Relaxed structures: R-3m Bi2Se3(0001) on I41/amd TbVO4(100)

6 cells of Bi2Se3(0001) on 2 of TbVO4(100), with [10-10] along [010]; the film is strained by +1.1% and −0.8% in the plane and +0.0% along its normal. The learned potential PET-MAD placed the film on the substrate, for up to three pairs of terminations. DFT then relaxed up to 6 Å on each side of the interface, with the rest of the substrate held and the rest of the film rigid, and the same atoms of each slab alone.

The interface (36 Bi, 96 O, 54 Se, 24 Tb and 24 V atoms), relaxed in r2SCAN+rVV10:
234
Lattice="0 7.1275 0 -12.5857 0 0 0 0 64" pbc="T T F"
O -6.7 0 7.575
O -0.407 0 7.575
O -7.455 3.56 7.575
O -1.162 3.56 7.575
O -9 1.299 8.708
O -2.707 1.299 8.708
O -11.447 2.259 8.707
O -5.154 2.259 8.707
O -11.448 4.865 8.702
O -5.155 4.865 8.702
O -8.997 5.822 8.706
O -2.704 5.822 8.706
V -6.297 3.562 8.76
V -0.004 3.562 8.76
V -7.857 7.125 8.762
V -1.564 7.125 8.762
Tb -9.395 3.56 8.897
Tb -3.102 3.56 8.897
Tb -11.053 7.125 8.896
Tb -4.76 7.125 8.896
O -7.361 3.563 10.136
O -1.068 3.563 10.136
O -6.793 7.122 10.138
O -0.5 7.122 10.138
O -9.905 3.564 11.069
O -3.613 3.564 11.069
O -10.543 7.124 11.07
O -4.25 7.124 11.07
V -9.437 0 12.379
V -3.144 0 12.379
O -8.35 1.311 12.384
O -2.057 1.311 12.384
O -12.098 2.252 12.385
O -5.805 2.252 12.385
V -11.012 3.563 12.378
Tb -7.855 3.563 12.358
V -4.72 3.563 12.378
Tb -1.562 3.563 12.358
O -12.102 4.873 12.386
O -5.809 4.873 12.386
O -8.35 5.816 12.389
O -2.057 5.816 12.389
Tb -6.301 7.127 12.36
Tb -0.008 7.127 12.36
O -10.533 0 13.681
O -4.24 0 13.681
O -9.919 3.564 13.681
O -3.626 3.564 13.681
O -6.773 0 14.616
O -0.48 0 14.616
O -7.386 3.564 14.616
O -1.093 3.564 14.616
Tb -11.012 0 15.931
V -7.866 0 15.931
Tb -4.72 0 15.931
V -1.573 0 15.931
O -8.959 1.314 15.931
O -2.667 1.314 15.931
O -11.492 2.249 15.931
O -5.199 2.249 15.931
Tb -9.439 3.564 15.931
V -6.293 3.564 15.931
Tb -3.146 3.564 15.931
V 0 3.564 15.931
O -11.492 4.878 15.931
O -5.199 4.878 15.931
O -8.959 5.813 15.931
O -2.667 5.813 15.931
O -6.773 0 17.245
O -0.48 0 17.245
O -7.386 3.564 17.245
O -1.093 3.564 17.245
O -10.533 0 18.18
O -4.24 0 18.18
O -9.919 3.564 18.18
O -3.626 3.564 18.18
V -9.439 0 19.494
Tb -6.293 0 19.494
V -3.146 0 19.494
Tb 0 0 19.494
O -8.346 1.314 19.494
O -2.053 1.314 19.494
O -12.106 2.249 19.494
O -5.813 2.249 19.494
V -11.012 3.564 19.494
Tb -7.866 3.564 19.494
V -4.72 3.564 19.494
Tb -1.573 3.564 19.494
O -12.106 4.878 19.494
O -5.813 4.878 19.494
O -8.346 5.813 19.494
O -2.053 5.813 19.494
O -10.533 0 20.809
O -4.24 0 20.809
O -9.919 3.564 20.809
O -3.626 3.564 20.809
O -6.773 0 21.744
O -0.48 0 21.744
O -7.386 3.564 21.744
O -1.093 3.564 21.744
O -8.945 1.316 23.034
O -11.506 2.248 23.033
O -5.213 4.88 23.033
O -2.652 5.811 23.033
V -7.861 0.005 23.054
Tb -4.71 0.002 23.067
O -2.66 1.305 23.061
O -5.206 2.259 23.061
Tb -9.448 3.566 23.067
V -6.298 3.569 23.054
Tb -3.156 3.561 23.068
V -0.005 3.558 23.054
O -11.499 4.869 23.061
O -8.952 5.822 23.061
Tb -11.003 7.125 23.068
V -1.568 7.122 23.054
O -6.76 0.026 24.366
O -1.106 3.538 24.366
O -7.398 3.59 24.366
O -0.466 7.101 24.365
O -10.517 0.095 25.295
O -9.932 3.466 25.294
O -3.641 3.657 25.296
O -4.225 7.029 25.294
Tb -12.557 0 26.569
V -3.152 0.004 26.646
O -2.015 1.3 26.563
O -5.851 2.261 26.567
V -11.006 3.57 26.646
Tb -7.894 3.563 26.57
V -4.713 3.556 26.65
Tb -1.601 3.562 26.569
O -12.143 4.865 26.564
O -8.307 5.825 26.567
V -9.445 7.121 26.649
Tb -6.264 7.126 26.569
O -8.317 1.301 26.833
O -12.134 2.262 26.83
O -5.84 4.864 26.832
O -2.023 5.825 26.83
O -4.286 0.134 27.852
O -3.576 3.43 27.855
O -9.871 3.7 27.853
O -10.581 6.996 27.855
Se -10.207 1.77 30.146
Se -6.069 1.794 30.069
Se -1.745 1.786 30.063
Se -12.368 5.348 30.066
Se -3.9 5.336 30.145
Se -8.041 5.356 30.066
Bi -3.912 0.61 31.573
Bi -10.198 4.172 31.572
Bi -12.295 0.611 31.66
Bi -8.107 0.622 31.663
Bi -6.002 4.185 31.661
Bi -1.815 4.176 31.662
Se -8.13 3.019 33.543
Se -5.979 6.583 33.545
Se -12.267 3.015 33.552
Se -3.912 3.002 33.589
Se -10.199 6.565 33.587
Se -1.842 6.58 33.552
Bi -10.201 1.853 35.492
Bi -6.006 1.853 35.492
Bi -1.811 1.853 35.492
Bi -12.299 5.417 35.492
Bi -8.104 5.417 35.492
Bi -3.908 5.417 35.492
Se -12.299 0.677 37.049
Se -8.104 0.677 37.049
Se -3.908 0.677 37.049
Se -10.201 4.241 37.049
Se -6.006 4.241 37.049
Se -1.811 4.241 37.049
Se -12.299 3.018 39.797
Se -8.103 3.018 39.797
Se -3.908 3.018 39.797
Se -10.201 6.582 39.797
Se -6.006 6.582 39.797
Se -1.81 6.582 39.797
Bi -10.201 1.842 41.353
Bi -6.006 1.842 41.353
Bi -1.81 1.842 41.353
Bi -12.299 5.406 41.353
Bi -8.103 5.406 41.353
Bi -3.908 5.406 41.353
Se -12.299 0.659 43.29
Se -8.104 0.659 43.29
Se -3.908 0.659 43.29
Se -10.201 4.223 43.29
Se -6.006 4.223 43.29
Se -1.811 4.223 43.29
Bi -12.299 3.041 45.226
Bi -8.104 3.041 45.226
Bi -3.908 3.041 45.226
Bi -10.201 6.605 45.226
Bi -6.006 6.605 45.226
Bi -1.811 6.605 45.226
Se -10.201 1.865 46.782
Se -6.006 1.865 46.782
Se -1.811 1.865 46.782
Se -12.299 5.429 46.782
Se -8.104 5.429 46.782
Se -3.908 5.429 46.782
Se -12.299 0.642 49.53
Se -8.103 0.642 49.53
Se -3.908 0.642 49.53
Se -10.201 4.206 49.53
Se -6.006 4.206 49.53
Se -1.81 4.206 49.53
Bi -12.299 3.03 51.087
Bi -8.103 3.03 51.087
Bi -3.908 3.03 51.087
Bi -10.201 6.593 51.087
Bi -6.006 6.593 51.087
Bi -1.81 6.593 51.087
Se -10.196 1.865 53.002
Se -6.001 1.865 53.002
Se -1.806 1.865 53.002
Se -12.294 5.428 53.002
Se -8.098 5.428 53.002
Se -3.903 5.428 53.002
Bi -12.293 0.698 54.935
Bi -8.098 0.698 54.935
Bi -3.903 0.698 54.935
Bi -10.195 4.261 54.935
Bi -6 4.261 54.935
Bi -1.805 4.261 54.935
Se -12.291 3.087 56.47
Se -8.096 3.087 56.47
Se -3.9 3.087 56.47
Se -10.193 6.651 56.47
Se -5.998 6.651 56.47
Se -1.803 6.651 56.47

The strained slab of R-3m Bi2Se3(0001) alone (36 Bi and 54 Se atoms), relaxed in r2SCAN+rVV10:
90
Lattice="0 7.1275 0 -12.5857 0 0 0 0 40.32" pbc="T T F"
Se -10.199 1.79 6.978
Se -6.004 1.79 6.978
Se -1.809 1.79 6.978
Se -12.297 5.354 6.978
Se -8.102 5.354 6.978
Se -3.906 5.354 6.978
Bi -12.298 0.616 8.514
Bi -8.103 0.616 8.514
Bi -3.908 0.616 8.514
Bi -10.201 4.179 8.514
Bi -6.005 4.179 8.514
Bi -1.81 4.179 8.514
Se -12.294 3.007 10.45
Se -8.099 3.007 10.45
Se -3.904 3.007 10.45
Se -10.197 6.571 10.45
Se -6.001 6.571 10.45
Se -1.806 6.571 10.45
Bi -10.198 1.838 12.364
Bi -6.003 1.838 12.364
Bi -1.808 1.838 12.364
Bi -12.296 5.402 12.364
Bi -8.101 5.402 12.364
Bi -3.906 5.402 12.364
Se -12.296 0.662 13.921
Se -8.101 0.662 13.921
Se -3.906 0.662 13.921
Se -10.198 4.226 13.921
Se -6.003 4.226 13.921
Se -1.808 4.226 13.921
Se -12.296 3.003 16.668
Se -8.1 3.003 16.668
Se -3.905 3.003 16.668
Se -10.198 6.567 16.668
Se -6.003 6.567 16.668
Se -1.808 6.567 16.668
Bi -10.198 1.827 18.225
Bi -6.003 1.827 18.225
Bi -1.808 1.827 18.225
Bi -12.296 5.391 18.225
Bi -8.1 5.391 18.225
Bi -3.905 5.391 18.225
Se -12.296 0.644 20.162
Se -8.101 0.644 20.162
Se -3.905 0.644 20.162
Se -10.198 4.208 20.162
Se -6.003 4.208 20.162
Se -1.808 4.208 20.162
Bi -12.296 3.026 22.097
Bi -8.101 3.026 22.097
Bi -3.906 3.026 22.097
Bi -10.198 6.59 22.097
Bi -6.003 6.59 22.097
Bi -1.808 6.59 22.097
Se -10.198 1.85 23.654
Se -6.003 1.85 23.654
Se -1.808 1.85 23.654
Se -12.296 5.414 23.654
Se -8.101 5.414 23.654
Se -3.906 5.414 23.654
Se -12.296 0.627 26.401
Se -8.1 0.627 26.401
Se -3.905 0.627 26.401
Se -10.198 4.191 26.401
Se -6.003 4.191 26.401
Se -1.808 4.191 26.401
Bi -12.296 3.015 27.958
Bi -8.1 3.015 27.958
Bi -3.905 3.015 27.958
Bi -10.198 6.579 27.958
Bi -6.003 6.579 27.958
Bi -1.808 6.579 27.958
Se -10.193 1.85 29.874
Se -5.998 1.85 29.874
Se -1.803 1.85 29.874
Se -12.291 5.414 29.874
Se -8.095 5.414 29.874
Se -3.9 5.414 29.874
Bi -12.29 0.683 31.807
Bi -8.095 0.683 31.807
Bi -3.9 0.683 31.807
Bi -10.193 4.246 31.807
Bi -5.997 4.246 31.807
Bi -1.802 4.246 31.807
Se -12.288 3.072 33.342
Se -8.093 3.072 33.342
Se -3.898 3.072 33.342
Se -10.19 6.636 33.342
Se -5.995 6.636 33.342
Se -1.8 6.636 33.342
